Relaxed structures: CuBi with Au on 2 of 12 Cu sites

The cell and atoms relaxed within their starting symmetry. The learned potential PET-MAD chose the sites of any additives.

The crystal (Au2Bi12Cu10), relaxed in r2SCAN:
{"group": "P-1", "cell": {"a": 6.78, "b": 9.295, "c": 10.025, "alpha": 67.71, "beta": 82.44, "gamma": 71.96}, "sites": [["Au", "2i", 0.3457, 0.9949, 0.8366], ["Bi", "2i", 0.0636, 0.3007, 0.3161], ["Bi", "2i", 0.0998, 0.7438, 0.3327], ["Bi", "2i", 0.2237, 0.2481, 0.0131], ["Bi", "2i", 0.2628, 0.6885, 0.026], ["Bi", "2i", 0.3983, 0.3136, 0.6452], ["Bi", "2i", 0.4189, 0.7526, 0.6526], ["Cu", "1a", 0, 0, 0], ["Cu", "1b", 0, 0, 0.5], ["Cu", "2i", 0.0228, 0.9271, 0.7723], ["Cu", "2i", 0.3093, 0.0806, 0.5527], ["Cu", "2i", 0.3263, 0.9852, 0.347], ["Cu", "2i", 0.3375, 0.9174, 0.1229]]}
